Relaxed structures from a DFT study of the reaction SiMe3(NMe2) → SiMe3* + NMe2* (dissociative adsorption) on bare amorphous Al2O3

They can include metastable forms, forms that only their symmetry keeps from distorting, and reference structures, such as a clean host or a free molecule. Many lattices were held, and may come from another functional. Learned potentials proposed many of the starting structures, and made any amorphous part.

A slab (36 Al, 5 C, 21 H, 1 N, 57 O and 1 Si atoms), relaxed in r2SCAN+rVV10 with the first 52 atoms held:
121
Lattice="10.3634 0 0 -0.0736 10.699 0 0 0 27.5" pbc="T T F"
H 0.559 4.656 6
H 9.607 0.713 6.199
H 5.632 10.403 6.731
O 0.467 5.129 6.829
O 9.748 10.666 6.761
H 9.216 6.821 7.071
O 5.081 10.394 7.52
H 5.85 3.325 7.611
H 1.074 0.032 7.696
O 8.667 6.339 7.703
O 9.895 2.857 7.856
O 7.309 9.059 7.923
O 7.394 1.112 8.008
O 5.21 2.731 8.013
O 2.407 3.369 8.13
Al 9.449 4.684 8.081
Al 1.776 5.05 8.104
O 2.843 6.349 8.106
Al 8.641 10.293 8.097
O 1.708 0.529 8.281
Al 1.059 2.227 8.485
Al 5.694 1.061 8.626
O 7.882 4.029 8.639
O 9.609 8.793 8.656
Al 8.473 2.212 8.85
Al 5.698 9.097 8.78
Al 8.071 7.672 8.858
O 3.776 9.044 9.201
Al 3.864 3.176 9.336
O 0.419 4.942 9.326
O 9.387 0.712 9.424
Al 3.141 7.388 9.432
O 4.031 1.361 9.509
O 6.329 7.542 9.528
Al 2.936 10.63 9.5
O 5.972 10.427 9.972
Al 6.879 4.149 10.114
O 0.801 2.328 10.245
O 5.134 4.168 10.174
Al 10.305 8.272 10.16
O 1.593 7.613 10.329
O 9.011 7.104 10.36
O 7.605 2.534 10.503
O 2.728 4.054 10.619
Al 0.226 0.58 10.739
O 4.096 6.629 10.674
Al 0.954 4.024 10.781
O 1.936 10.629 10.955
O 7.274 5.504 11.122
Al 5.875 6.843 11.183
O 9.971 9.604 11.252
Al 4.009 4.947 11.604
Al 5.886 10.109 11.679
Al 8.952 6.033 11.777
Al 8.094 1.829 11.993
O 10.157 4.618 12.007
Al 1.831 7.176 12.05
O 6.289 8.394 12.148
O 9.777 1.371 12.178
O 7.247 0.37 12.473
O 0.107 7.341 12.493
O 2.457 5.628 12.623
O 5.209 5.946 12.643
O 4.395 10.538 12.551
O 4.566 3.485 12.709
Al 2.523 10.359 12.684
O 2.549 8.519 12.924
Al 10.097 9.016 12.935
O 2.349 1.491 13.226
O 7.574 2.798 13.407
Al 0.598 1.38 13.517
O 8.526 5.824 13.492
O 0.773 10.318 13.548
Al 3.497 2.633 13.841
Al 6.91 8.346 13.824
O 8.543 9.066 13.777
Al 5.92 3.274 13.853
Al 9.898 4.659 13.901
Al 7.79 10.634 14.133
O 0.003 2.883 14.193
Al 4.846 0.04 14.329
Al 2.387 5.382 14.387
Al 5.126 6.06 14.362
O 4.998 1.806 14.522
O 6.276 9.865 14.594
Al 2.678 8.367 14.74
Al 8.724 2.635 14.851
O 2.964 3.868 14.882
O 6.084 4.659 14.928
O 0.72 5.564 14.857
O 3.531 6.703 14.895
O 6.444 7.088 14.862
O 3.431 9.907 14.974
Al 7.736 5.752 15.129
O 8.662 0.978 15.19
O 8.689 4.235 15.423
O 1.16 8.137 15.492
Al 0.108 6.867 15.948
O 8.776 6.802 16.087
H 2.687 6.019 17.23
H 1.011 4.325 17.321
H 9.28 9.144 17.401
H 9.694 4.72 17.711
N 0.67 6.359 17.801
H 2.371 7.625 17.904
H 0.583 9.471 17.875
C 0.367 4.912 17.983
C 2.129 6.565 17.995
C 9.98 9.111 18.24
H 7.872 6.565 18.31
H 0.553 4.602 19.019
H 2.445 6.198 18.977
Si 10.076 7.406 18.968
H 9.624 9.809 19.006
C 8.403 6.657 19.259
H 8.454 5.679 19.745
H 7.833 7.323 19.915
H 1.592 7.993 20.523
C 0.654 7.436 20.584
H 0.879 6.433 20.959
H 0.029 7.928 21.337

A slab (36 Al, 5 C, 21 H, 1 N, 57 O and 1 Si atoms), relaxed in r2SCAN+rVV10 with the first 52 atoms held:
121
Lattice="10.3634 0 0 -0.0736 10.699 0 0 0 27.5" pbc="T T F"
H 0.559 4.656 6
H 9.607 0.713 6.199
H 5.632 10.403 6.731
O 0.467 5.129 6.829
O 9.748 10.666 6.761
H 9.216 6.821 7.071
O 5.081 10.394 7.52
H 5.85 3.325 7.611
H 1.074 0.032 7.696
O 8.667 6.339 7.703
O 9.895 2.857 7.856
O 7.309 9.059 7.923
O 7.394 1.112 8.008
O 5.21 2.731 8.013
O 2.407 3.369 8.13
Al 9.449 4.684 8.081
Al 1.776 5.05 8.104
O 2.843 6.349 8.106
Al 8.641 10.293 8.097
O 1.708 0.529 8.281
Al 1.059 2.227 8.485
Al 5.694 1.061 8.626
O 7.882 4.029 8.639
O 9.609 8.793 8.656
Al 8.473 2.212 8.85
Al 5.698 9.097 8.78
Al 8.071 7.672 8.858
O 3.776 9.044 9.201
Al 3.864 3.176 9.336
O 0.419 4.942 9.326
O 9.387 0.712 9.424
Al 3.141 7.388 9.432
O 4.031 1.361 9.509
O 6.329 7.542 9.528
Al 2.936 10.63 9.5
O 5.972 10.427 9.972
Al 6.879 4.149 10.114
O 0.801 2.328 10.245
O 5.134 4.168 10.174
Al 10.305 8.272 10.16
O 1.593 7.613 10.329
O 9.011 7.104 10.36
O 7.605 2.534 10.503
O 2.728 4.054 10.619
Al 0.226 0.58 10.739
O 4.096 6.629 10.674
Al 0.954 4.024 10.781
O 1.936 10.629 10.955
O 7.274 5.504 11.122
Al 5.875 6.843 11.183
O 9.971 9.604 11.252
Al 4.009 4.947 11.604
Al 5.885 10.122 11.677
Al 8.982 6.061 11.778
Al 8.091 1.839 11.995
O 10.137 4.59 12.01
Al 1.828 7.155 12.018
O 6.284 8.402 12.132
O 9.774 1.417 12.164
O 0.091 7.283 12.418
O 7.242 0.381 12.486
O 2.455 5.622 12.631
Al 2.523 10.403 12.647
O 4.395 10.551 12.554
O 4.591 3.489 12.699
O 5.195 5.966 12.655
O 2.531 8.548 12.831
Al 10.222 8.941 13.089
O 2.365 1.566 13.169
O 7.584 2.818 13.418
Al 0.622 1.441 13.46
O 8.544 5.851 13.519
O 0.806 10.408 13.498
Al 3.511 2.662 13.835
Al 5.921 3.261 13.85
Al 6.921 8.348 13.784
O 8.558 9.055 13.798
Al 9.886 4.629 13.874
Al 7.788 10.624 14.134
O -0.015 2.876 14.229
Al 4.824 0.026 14.333
Al 2.361 5.394 14.403
Al 5.074 6.094 14.367
O 4.991 1.8 14.524
Al 2.569 8.4 14.63
O 6.261 9.842 14.584
O 0.677 5.547 14.827
O 6.472 7.075 14.828
Al 8.711 2.625 14.89
O 3.014 3.911 14.878
O 6.052 4.67 14.915
O 3.463 6.772 14.878
O 0.813 8.239 14.872
O 3.375 9.899 14.949
Al 7.661 5.671 15.062
O 8.57 0.98 15.243
O 8.662 4.242 15.441
Al 0.204 6.927 15.858
O 8.767 6.764 16.202
H 5.752 7.713 17.123
H 8.074 9.701 17.092
N 1.25 6.844 17.321
H 1.642 8.91 17.427
H 1.165 4.745 17.456
H 6.009 5.994 17.475
C 6.308 7.014 17.749
Si 8.155 7.292 17.703
H 2.747 5.44 17.844
H 9.637 9.277 17.795
C 1.658 5.597 17.934
H 2.994 7.877 17.935
C 1.893 7.977 17.943
C 8.559 9.096 17.863
H 8.943 5.228 18.817
H 5.985 7.153 18.787
H 8.228 9.474 18.836
H 1.42 5.558 19.011
H 1.602 8.1 19.003
C 8.889 6.289 19.084
H 9.898 6.618 19.335
H 8.264 6.374 19.979

A slab (36 Al, 5 C, 21 H, 1 N, 57 O and 1 Si atoms), relaxed in r2SCAN+rVV10 with the first 52 atoms held:
121
Lattice="10.3634 0 0 -0.0736 10.699 0 0 0 27.5" pbc="T T F"
H 0.559 4.656 6
H 9.607 0.713 6.199
H 5.632 10.403 6.731
O 0.467 5.129 6.829
O 9.748 10.666 6.761
H 9.216 6.821 7.071
O 5.081 10.394 7.52
H 5.85 3.325 7.611
H 1.074 0.032 7.696
O 8.667 6.339 7.703
O 9.895 2.857 7.856
O 7.309 9.059 7.923
O 7.394 1.112 8.008
O 5.21 2.731 8.013
O 2.407 3.369 8.13
Al 9.449 4.684 8.081
Al 1.776 5.05 8.104
O 2.843 6.349 8.106
Al 8.641 10.293 8.097
O 1.708 0.529 8.281
Al 1.059 2.227 8.485
Al 5.694 1.061 8.626
O 7.882 4.029 8.639
O 9.609 8.793 8.656
Al 8.473 2.212 8.85
Al 5.698 9.097 8.78
Al 8.071 7.672 8.858
O 3.776 9.044 9.201
Al 3.864 3.176 9.336
O 0.419 4.942 9.326
O 9.387 0.712 9.424
Al 3.141 7.388 9.432
O 4.031 1.361 9.509
O 6.329 7.542 9.528
Al 2.936 10.63 9.5
O 5.972 10.427 9.972
Al 6.879 4.149 10.114
O 0.801 2.328 10.245
O 5.134 4.168 10.174
Al 10.305 8.272 10.16
O 1.593 7.613 10.329
O 9.011 7.104 10.36
O 7.605 2.534 10.503
O 2.728 4.054 10.619
Al 0.226 0.58 10.739
O 4.096 6.629 10.674
Al 0.954 4.024 10.781
O 1.936 10.629 10.955
O 7.274 5.504 11.122
Al 5.875 6.843 11.183
O 9.971 9.604 11.252
Al 4.009 4.947 11.604
Al 5.885 10.108 11.68
Al 8.951 6.031 11.776
Al 8.094 1.829 11.993
O 10.158 4.62 12.004
Al 1.832 7.175 12.051
O 6.29 8.394 12.149
O 9.777 1.369 12.178
O 7.247 0.37 12.473
O 0.109 7.342 12.494
O 2.459 5.628 12.624
O 5.21 5.944 12.642
O 4.394 10.535 12.554
O 4.569 3.482 12.705
Al 2.522 10.359 12.683
O 2.55 8.518 12.926
Al 10.096 9.016 12.933
O 2.349 1.487 13.226
O 7.576 2.798 13.408
Al 0.596 1.378 13.519
O 8.524 5.819 13.489
O 0.773 10.316 13.551
Al 3.499 2.629 13.835
Al 6.913 8.346 13.827
O 8.544 9.067 13.774
Al 5.921 3.273 13.853
Al 9.901 4.662 13.899
Al 7.793 10.635 14.133
O 0.007 2.887 14.188
Al 4.848 0.038 14.332
Al 2.39 5.38 14.389
Al 5.13 6.058 14.361
O 4.999 1.804 14.521
O 6.28 9.867 14.596
Al 2.685 8.363 14.738
Al 8.728 2.639 14.848
O 2.966 3.863 14.876
O 6.085 4.657 14.929
O 0.722 5.565 14.856
O 3.536 6.701 14.895
O 6.443 7.088 14.862
O 3.438 9.901 14.985
Al 7.741 5.756 15.132
O 8.678 0.979 15.181
O 8.696 4.237 15.426
O 1.174 8.135 15.509
Al 0.109 6.867 15.948
O 8.779 6.814 16.071
H 1.975 4.778 17.2
H 2.776 6.361 17.278
H 9.89 9.443 17.289
H 9.948 4.595 17.609
H 2.523 9.11 17.567
C 2.044 5.715 17.762
N 0.714 6.379 17.794
H 8.75 8.429 18.171
C 10.085 5.404 18.33
C 9.689 8.981 18.261
H 9.121 5.896 18.457
C 2.373 8.773 18.596
H 2.389 5.481 18.776
Si 0.74 7.91 18.803
H 3.227 8.163 18.901
H 9.553 9.785 18.992
H 2.368 9.664 19.232
H 0.069 4.995 19.284
C 0.542 7.391 20.588
H 9.915 6.984 20.804
H 1.287 6.648 20.89
H 0.685 8.268 21.227

A slab (36 Al, 5 C, 21 H, 1 N, 57 O and 1 Si atoms), relaxed in r2SCAN+rVV10 with the first 52 atoms held:
121
Lattice="10.3634 0 0 -0.0736 10.699 0 0 0 27.5" pbc="T T F"
H 0.559 4.656 6
H 9.607 0.713 6.199
H 5.632 10.403 6.731
O 0.467 5.129 6.829
O 9.748 10.666 6.761
H 9.216 6.821 7.071
O 5.081 10.394 7.52
H 5.85 3.325 7.611
H 1.074 0.032 7.696
O 8.667 6.339 7.703
O 9.895 2.857 7.856
O 7.309 9.059 7.923
O 7.394 1.112 8.008
O 5.21 2.731 8.013
O 2.407 3.369 8.13
Al 9.449 4.684 8.081
Al 1.776 5.05 8.104
O 2.843 6.349 8.106
Al 8.641 10.293 8.097
O 1.708 0.529 8.281
Al 1.059 2.227 8.485
Al 5.694 1.061 8.626
O 7.882 4.029 8.639
O 9.609 8.793 8.656
Al 8.473 2.212 8.85
Al 5.698 9.097 8.78
Al 8.071 7.672 8.858
O 3.776 9.044 9.201
Al 3.864 3.176 9.336
O 0.419 4.942 9.326
O 9.387 0.712 9.424
Al 3.141 7.388 9.432
O 4.031 1.361 9.509
O 6.329 7.542 9.528
Al 2.936 10.63 9.5
O 5.972 10.427 9.972
Al 6.879 4.149 10.114
O 0.801 2.328 10.245
O 5.134 4.168 10.174
Al 10.305 8.272 10.16
O 1.593 7.613 10.329
O 9.011 7.104 10.36
O 7.605 2.534 10.503
O 2.728 4.054 10.619
Al 0.226 0.58 10.739
O 4.096 6.629 10.674
Al 0.954 4.024 10.781
O 1.936 10.629 10.955
O 7.274 5.504 11.122
Al 5.875 6.843 11.183
O 9.971 9.604 11.252
Al 4.009 4.947 11.604
Al 5.886 10.109 11.679
Al 8.952 6.033 11.777
Al 8.094 1.828 11.992
O 10.155 4.617 12.006
Al 1.83 7.176 12.051
O 6.289 8.394 12.148
O 9.777 1.37 12.178
O 7.247 0.37 12.473
O 0.106 7.341 12.492
O 2.458 5.628 12.62
O 5.211 5.946 12.644
O 4.395 10.537 12.551
O 4.567 3.485 12.709
Al 2.523 10.357 12.686
O 2.546 8.517 12.927
Al 10.095 9.016 12.934
O 2.35 1.49 13.226
O 7.575 2.798 13.406
Al 0.599 1.378 13.517
O 8.527 5.825 13.493
O 0.772 10.316 13.55
Al 3.497 2.632 13.841
Al 6.911 8.346 13.824
O 8.543 9.066 13.778
Al 5.921 3.274 13.853
Al 9.898 4.657 13.899
Al 7.789 10.634 14.133
O 0.004 2.881 14.193
Al 4.845 0.04 14.328
Al 2.391 5.381 14.384
Al 5.132 6.061 14.363
O 4.999 1.806 14.522
O 6.275 9.864 14.594
Al 2.68 8.366 14.743
Al 8.725 2.634 14.85
O 0.723 5.563 14.849
O 2.965 3.867 14.882
O 6.086 4.658 14.929
O 3.536 6.701 14.892
O 6.45 7.088 14.865
O 3.429 9.908 14.972
Al 7.742 5.753 15.132
O 8.66 0.977 15.191
O 8.691 4.233 15.421
O 1.17 8.128 15.51
Al 0.119 6.853 15.956
O 8.786 6.794 16.096
H 2.715 5.952 17.202
H 1.039 4.269 17.263
H 9.32 9.078 17.457
H 9.723 4.656 17.671
N 0.701 6.293 17.79
C 0.398 4.841 17.941
H 2.409 7.551 17.898
H 0.62 9.41 17.941
C 2.163 6.491 17.977
H 7.916 6.486 18.335
C 10.019 9.035 18.296
H 0.588 4.51 18.97
H 2.483 6.111 18.952
Si 10.123 7.316 18.991
H 9.655 9.715 19.074
C 8.453 6.562 19.282
H 8.509 5.576 19.75
H 7.886 7.215 19.953
H 1.659 7.866 20.537
C 0.716 7.317 20.598
H 0.931 6.308 20.963
H 0.1 7.809 21.359

A slab (36 Al, 5 C, 21 H, 1 N, 57 O and 1 Si atoms), relaxed in r2SCAN+rVV10 with the first 52 atoms held:
121
Lattice="10.3634 0 0 -0.0736 10.699 0 0 0 27.5" pbc="T T F"
H 0.559 4.656 6
H 9.607 0.713 6.199
H 5.632 10.403 6.731
O 0.467 5.129 6.829
O 9.748 10.666 6.761
H 9.216 6.821 7.071
O 5.081 10.394 7.52
H 5.85 3.325 7.611
H 1.074 0.032 7.696
O 8.667 6.339 7.703
O 9.895 2.857 7.856
O 7.309 9.059 7.923
O 7.394 1.112 8.008
O 5.21 2.731 8.013
O 2.407 3.369 8.13
Al 9.449 4.684 8.081
Al 1.776 5.05 8.104
O 2.843 6.349 8.106
Al 8.641 10.293 8.097
O 1.708 0.529 8.281
Al 1.059 2.227 8.485
Al 5.694 1.061 8.626
O 7.882 4.029 8.639
O 9.609 8.793 8.656
Al 8.473 2.212 8.85
Al 5.698 9.097 8.78
Al 8.071 7.672 8.858
O 3.776 9.044 9.201
Al 3.864 3.176 9.336
O 0.419 4.942 9.326
O 9.387 0.712 9.424
Al 3.141 7.388 9.432
O 4.031 1.361 9.509
O 6.329 7.542 9.528
Al 2.936 10.63 9.5
O 5.972 10.427 9.972
Al 6.879 4.149 10.114
O 0.801 2.328 10.245
O 5.134 4.168 10.174
Al 10.305 8.272 10.16
O 1.593 7.613 10.329
O 9.011 7.104 10.36
O 7.605 2.534 10.503
O 2.728 4.054 10.619
Al 0.226 0.58 10.739
O 4.096 6.629 10.674
Al 0.954 4.024 10.781
O 1.936 10.629 10.955
O 7.274 5.504 11.122
Al 5.875 6.843 11.183
O 9.971 9.604 11.252
Al 4.009 4.947 11.604
Al 5.884 10.11 11.679
Al 8.95 6.034 11.775
Al 8.092 1.828 11.993
O 10.155 4.62 12.003
Al 1.827 7.175 12.052
O 6.288 8.395 12.147
O 9.775 1.367 12.178
O 7.242 0.373 12.476
O 0.104 7.342 12.494
O 2.458 5.627 12.622
O 5.211 5.944 12.643
O 4.391 10.536 12.55
O 4.565 3.483 12.707
Al 2.52 10.354 12.69
O 2.537 8.514 12.936
Al 10.09 9.016 12.932
O 2.346 1.487 13.229
O 7.574 2.802 13.405
Al 0.594 1.375 13.519
O 8.527 5.829 13.49
O 0.768 10.313 13.556
Al 3.495 2.63 13.839
Al 6.909 8.349 13.823
O 8.539 9.071 13.775
Al 5.919 3.275 13.853
Al 9.898 4.663 13.892
Al 7.786 10.637 14.138
O 0.001 2.885 14.182
Al 4.841 0.039 14.328
Al 2.396 5.383 14.387
Al 5.133 6.061 14.363
O 4.997 1.805 14.52
O 6.272 9.866 14.596
Al 8.723 2.643 14.848
Al 2.673 8.363 14.752
O 2.968 3.866 14.883
O 6.088 4.658 14.929
O 0.726 5.553 14.853
O 3.539 6.702 14.894
O 6.452 7.089 14.863
O 3.422 9.909 14.968
Al 7.746 5.761 15.13
O 8.66 0.986 15.189
O 8.698 4.243 15.419
O 1.182 8.104 15.552
Al 0.122 6.825 15.98
O 8.788 6.801 16.096
H 0.709 3.579 16.526
H 2.591 5.439 17.371
H 2.617 7.213 17.463
C 0.684 3.372 17.597
H 0.032 2.506 17.761
H 1.695 3.079 17.895
H 8.195 5.558 17.918
N 0.726 6.345 17.851
C 2.212 6.308 17.917
H 0.672 8.442 18.143
H 9.522 7.598 18.539
Si 0.069 4.807 18.604
C 0.246 7.544 18.602
H 8.121 3.974 18.719
C 8.587 4.963 18.746
H 2.554 6.252 18.956
H 0.562 7.5 19.65
H 8.305 5.443 19.688
H 1.857 4.498 20.345
C 0.778 4.667 20.332
H 0.312 3.796 20.805
H 0.554 5.529 20.967

A slab (36 Al, 5 C, 21 H, 1 N, 57 O and 1 Si atoms), relaxed in r2SCAN+rVV10 with the first 52 atoms held:
121
Lattice="10.3634 0 0 -0.0736 10.699 0 0 0 27.5" pbc="T T F"
H 0.559 4.656 6
H 9.607 0.713 6.198
H 5.632 10.403 6.731
O 0.467 5.129 6.828
O 9.748 10.666 6.761
H 9.216 6.821 7.071
O 5.081 10.394 7.52
H 5.85 3.325 7.611
H 1.074 0.032 7.696
O 8.667 6.339 7.703
O 9.895 2.857 7.856
O 7.309 9.059 7.923
O 7.394 1.112 8.008
O 5.21 2.731 8.013
O 2.407 3.369 8.13
Al 9.449 4.684 8.081
Al 1.776 5.05 8.104
O 2.843 6.349 8.106
Al 8.641 10.293 8.097
O 1.708 0.529 8.281
Al 1.059 2.227 8.485
Al 5.694 1.061 8.626
O 7.882 4.029 8.639
O 9.609 8.793 8.656
Al 8.473 2.212 8.85
Al 5.698 9.097 8.78
Al 8.071 7.672 8.858
O 3.776 9.044 9.201
Al 3.864 3.176 9.336
O 0.419 4.942 9.326
O 9.387 0.712 9.424
Al 3.141 7.388 9.432
O 4.031 1.361 9.509
O 6.329 7.542 9.528
Al 2.936 10.63 9.5
O 5.972 10.427 9.972
Al 6.879 4.149 10.114
O 0.801 2.328 10.245
O 5.134 4.168 10.174
Al 10.305 8.272 10.16
O 1.593 7.613 10.329
O 9.011 7.104 10.36
O 7.605 2.534 10.503
O 2.728 4.054 10.619
Al 0.226 0.58 10.739
O 4.096 6.629 10.674
Al 0.954 4.024 10.782
O 1.936 10.629 10.955
O 7.274 5.504 11.122
Al 5.875 6.843 11.183
O 9.971 9.604 11.252
Al 4.009 4.947 11.604
Al 5.884 10.109 11.679
Al 8.952 6.033 11.776
Al 8.093 1.828 11.992
O 10.155 4.617 12.006
Al 1.829 7.176 12.051
O 6.288 8.394 12.148
O 9.777 1.371 12.178
O 7.246 0.37 12.473
O 0.105 7.341 12.493
O 2.457 5.628 12.621
O 5.209 5.946 12.643
O 4.393 10.536 12.551
O 4.564 3.484 12.709
Al 2.521 10.357 12.686
O 2.544 8.517 12.929
Al 10.095 9.016 12.934
O 2.348 1.49 13.226
O 7.573 2.798 13.406
Al 0.597 1.378 13.517
O 8.524 5.823 13.491
O 0.771 10.317 13.551
Al 3.495 2.632 13.841
Al 6.909 8.346 13.824
O 8.541 9.066 13.777
Al 5.919 3.273 13.852
Al 9.895 4.657 13.899
Al 7.788 10.633 14.133
O 0.001 2.881 14.194
Al 4.844 0.039 14.329
Al 2.386 5.381 14.385
Al 5.125 6.06 14.362
O 4.997 1.805 14.521
O 6.274 9.864 14.594
Al 2.675 8.366 14.745
Al 8.722 2.634 14.85
O 2.961 3.866 14.882
O 6.081 4.658 14.928
O 0.718 5.564 14.85
O 3.53 6.701 14.895
O 6.443 7.088 14.862
O 3.428 9.907 14.974
Al 7.735 5.752 15.127
O 8.658 0.977 15.191
O 8.686 4.234 15.42
O 1.162 8.13 15.509
Al 0.106 6.858 15.95
O 8.774 6.8 16.086
H 2.682 5.993 17.222
H 1.019 4.284 17.27
H 9.252 9.083 17.443
H 9.698 4.658 17.666
N 0.661 6.306 17.793
C 0.37 4.852 17.943
H 2.351 7.584 17.924
H 0.551 9.412 17.931
C 2.117 6.52 17.995
H 7.858 6.475 18.306
C 9.949 9.039 18.284
H 0.556 4.523 18.973
H 2.436 6.138 18.97
Si 10.055 7.32 18.978
H 9.586 9.719 19.062
C 8.388 6.555 19.256
H 8.445 5.57 19.727
H 7.813 7.206 19.923
H 1.568 7.882 20.549
C 0.63 7.323 20.597
H 0.855 6.313 20.952
H 0.003 7.799 21.359

A slab (36 Al, 5 C, 21 H, 1 N, 57 O and 1 Si atoms), relaxed in r2SCAN+rVV10 with the first 52 atoms held:
121
Lattice="10.3634 0 0 -0.0736 10.699 0 0 0 27.5" pbc="T T F"
H 0.559 4.656 6
H 9.607 0.713 6.199
H 5.632 10.403 6.731
O 0.467 5.129 6.829
O 9.748 10.666 6.761
H 9.216 6.821 7.071
O 5.081 10.394 7.52
H 5.85 3.325 7.611
H 1.074 0.032 7.696
O 8.667 6.339 7.703
O 9.895 2.857 7.856
O 7.309 9.059 7.923
O 7.394 1.112 8.008
O 5.21 2.731 8.013
O 2.407 3.369 8.13
Al 9.449 4.684 8.081
Al 1.776 5.05 8.104
O 2.843 6.349 8.106
Al 8.641 10.293 8.097
O 1.708 0.529 8.281
Al 1.059 2.227 8.485
Al 5.694 1.061 8.626
O 7.882 4.029 8.639
O 9.609 8.793 8.656
Al 8.473 2.212 8.85
Al 5.698 9.097 8.78
Al 8.071 7.672 8.858
O 3.776 9.044 9.201
Al 3.864 3.176 9.336
O 0.419 4.942 9.326
O 9.387 0.712 9.424
Al 3.141 7.388 9.432
O 4.031 1.361 9.509
O 6.329 7.542 9.528
Al 2.936 10.63 9.5
O 5.972 10.427 9.972
Al 6.879 4.149 10.114
O 0.801 2.328 10.245
O 5.134 4.168 10.174
Al 10.305 8.272 10.16
O 1.593 7.613 10.329
O 9.011 7.104 10.36
O 7.605 2.534 10.503
O 2.728 4.054 10.619
Al 0.226 0.58 10.739
O 4.096 6.629 10.674
Al 0.954 4.024 10.781
O 1.936 10.629 10.955
O 7.274 5.504 11.122
Al 5.875 6.843 11.183
O 9.971 9.604 11.252
Al 4.009 4.947 11.604
Al 8.91 5.979 11.727
Al 5.884 10.136 11.682
Al 8.128 1.846 12.016
O 10.068 4.572 11.984
Al 1.962 7.23 12.048
O 6.268 8.403 12.134
O 9.817 1.393 12.16
O 7.334 0.313 12.391
O 2.48 5.641 12.598
O 5.215 5.959 12.634
O 4.428 10.604 12.59
O 4.585 3.466 12.726
O 0.227 7.395 12.656
Al 2.543 10.445 12.67
O 2.701 8.576 12.865
Al 10.155 9.099 12.904
O 2.283 1.507 13.299
O 7.574 2.707 13.466
O 8.657 6.078 13.507
O 0.872 10.288 13.501
Al 0.436 1.286 13.692
Al 6.886 8.353 13.798
O 8.589 8.952 13.75
Al 3.467 2.636 13.858
Al 5.929 3.187 13.913
Al 9.878 4.442 13.873
Al 7.898 10.607 14.023
Al 4.866 0.039 14.389
O 0.042 2.854 14.354
Al 2.364 5.389 14.382
Al 5.064 6.053 14.355
O 4.948 1.796 14.581
O 0.667 5.513 14.637
Al 10.148 7.027 14.603
O 6.367 9.913 14.562
O 9.208 0.816 14.732
Al 2.66 8.387 14.689
O 6.427 7.083 14.838
O 3.041 3.932 14.882
O 6.077 4.673 14.873
O 3.489 6.727 14.883
Al 7.643 5.691 15.011
O 1.009 8.114 15.124
O 3.512 9.837 15.064
Al 8.729 2.517 15.201
O 8.675 4.296 15.239
O 8.852 6.875 15.878
N 7.686 2.112 16.636
H 7.969 0.018 16.663
H 9.669 9.521 17.059
H 6.35 0.546 17.171
C 7.425 0.801 17.192
H 7.286 4.107 17.186
H 5.928 3.001 17.44
C 7.026 3.091 17.48
Si 8.978 7.179 17.534
H 6.686 8.117 17.649
H 0.612 8.605 17.781
C 9.896 8.768 17.817
H 0.519 5.657 17.874
H 6.644 6.372 17.929
H 9.364 4.798 18.13
C 7.215 7.288 18.128
H 7.738 0.743 18.248
C 9.879 5.747 18.302
H 7.325 2.968 18.535
H 9.64 9.186 18.797
H 7.182 7.449 19.21
H 9.989 5.884 19.383

A slab (36 Al, 5 C, 21 H, 1 N, 57 O and 1 Si atoms), relaxed in r2SCAN+rVV10 with the first 52 atoms held:
121
Lattice="10.3634 0 0 -0.0736 10.699 0 0 0 27.5" pbc="T T F"
H 0.559 4.656 6
H 9.607 0.713 6.199
H 5.632 10.403 6.731
O 0.467 5.129 6.829
O 9.748 10.666 6.761
H 9.216 6.821 7.071
O 5.081 10.394 7.52
H 5.85 3.325 7.611
H 1.074 0.032 7.696
O 8.667 6.339 7.703
O 9.895 2.857 7.856
O 7.309 9.059 7.923
O 7.394 1.112 8.008
O 5.21 2.731 8.013
O 2.407 3.369 8.13
Al 9.449 4.684 8.081
Al 1.776 5.05 8.104
O 2.843 6.349 8.106
Al 8.641 10.293 8.097
O 1.708 0.529 8.281
Al 1.059 2.227 8.485
Al 5.694 1.061 8.626
O 7.882 4.029 8.639
O 9.609 8.793 8.656
Al 8.473 2.212 8.85
Al 5.698 9.097 8.78
Al 8.071 7.672 8.858
O 3.776 9.044 9.201
Al 3.864 3.176 9.336
O 0.419 4.942 9.326
O 9.387 0.712 9.424
Al 3.141 7.388 9.432
O 4.031 1.361 9.509
O 6.329 7.542 9.528
Al 2.936 10.63 9.5
O 5.972 10.427 9.972
Al 6.879 4.149 10.114
O 0.801 2.328 10.245
O 5.134 4.168 10.174
Al 10.305 8.272 10.16
O 1.593 7.613 10.329
O 9.011 7.104 10.36
O 7.605 2.534 10.503
O 2.728 4.054 10.619
Al 0.226 0.58 10.739
O 4.096 6.629 10.674
Al 0.954 4.024 10.781
O 1.936 10.629 10.955
O 7.274 5.504 11.122
Al 5.875 6.843 11.183
O 9.971 9.604 11.252
Al 4.009 4.947 11.604
Al 8.909 5.979 11.726
Al 5.882 10.136 11.682
Al 8.128 1.846 12.017
O 10.068 4.571 11.984
Al 1.962 7.23 12.048
O 6.268 8.404 12.133
O 9.816 1.392 12.162
O 7.332 0.314 12.39
O 2.48 5.642 12.598
O 5.215 5.96 12.635
O 4.426 10.605 12.589
O 4.584 3.466 12.727
O 0.227 7.395 12.656
Al 2.542 10.445 12.672
O 2.699 8.577 12.865
Al 10.154 9.1 12.903
O 2.28 1.507 13.3
O 7.572 2.709 13.465
O 8.655 6.082 13.505
O 0.869 10.288 13.505
Al 0.433 1.285 13.696
O 8.588 8.953 13.748
Al 6.885 8.352 13.797
Al 3.465 2.637 13.858
Al 5.927 3.187 13.916
Al 9.878 4.441 13.873
Al 7.896 10.606 14.021
Al 4.864 0.039 14.388
O 0.037 2.852 14.356
Al 2.362 5.39 14.382
Al 5.062 6.053 14.355
O 4.946 1.795 14.581
O 0.665 5.513 14.635
Al 10.145 7.027 14.601
O 6.364 9.911 14.558
O 9.196 0.818 14.741
Al 2.657 8.388 14.689
O 6.423 7.085 14.839
O 3.04 3.933 14.882
O 6.076 4.674 14.873
O 3.487 6.727 14.883
Al 7.641 5.693 15.01
O 1.008 8.112 15.127
O 3.508 9.839 15.062
Al 8.719 2.522 15.201
O 8.676 4.301 15.237
O 8.845 6.882 15.873
H 7.841 0.042 16.644
N 7.654 2.147 16.631
H 9.506 9.575 17.021
H 6.245 0.639 17.147
C 7.331 0.845 17.176
H 7.363 4.152 17.207
H 5.94 3.12 17.435
C 7.041 3.149 17.484
Si 8.994 7.196 17.524
H 6.658 7.995 17.708
H 0.534 8.753 17.694
H 0.643 5.807 17.8
C 9.812 8.843 17.773
H 6.724 6.256 18.029
H 9.555 4.842 18.074
H 7.635 0.765 18.233
C 7.249 7.206 18.183
C 10.01 5.821 18.252
H 7.325 2.995 18.538
H 9.565 9.25 18.759
H 10.136 5.947 19.332
H 7.251 7.394 19.262
